Relaxed crystal structures

Cd5OS4 (I-4m2), relaxed in r2SCAN+rVV10:
{"group": "I-4m2", "cell": {"a": 4.085, "c": 27.335}, "sites": [["Cd", "2a", 0, 0, 0], ["Cd", "4e", 0, 0, 0.2169], ["Cd", "4e", 0, 0, 0.391], ["O", "2c", 0, 0.5, 0.25], ["S", "4f", 0, 0.5, 0.0545], ["S", "4f", 0, 0.5, 0.6631]]}

Cd5OS4 (Cmc21), relaxed in r2SCAN+rVV10:
{"group": "Cmc2_1", "cell": {"a": 20.408, "b": 6.876, "c": 6.497}, "sites": [["Cd", "4a", 0, 0.3794, 0.015], ["Cd", "8b", 0.1994, 0.3261, -0.0554], ["Cd", "8b", 0.4132, 0.3278, -0.0506], ["O", "4a", 0, 0.3393, 0.3503], ["S", "8b", 0.1941, 0.3224, 0.3338], ["S", "8b", 0.4092, 0.3187, 0.3411]]}

Cd5OS4 (I-4), relaxed in r2SCAN+rVV10:
{"group": "I-4", "cell": {"a": 8.974, "c": 5.677}, "sites": [["O", "2a", 0, 0, 0], ["Cd", "2c", 0, 0.5, 0.25], ["Cd", "8g", 0.8167, 0.0882, 0.2179], ["S", "8g", 0.2082, 0.3976, 1]]}
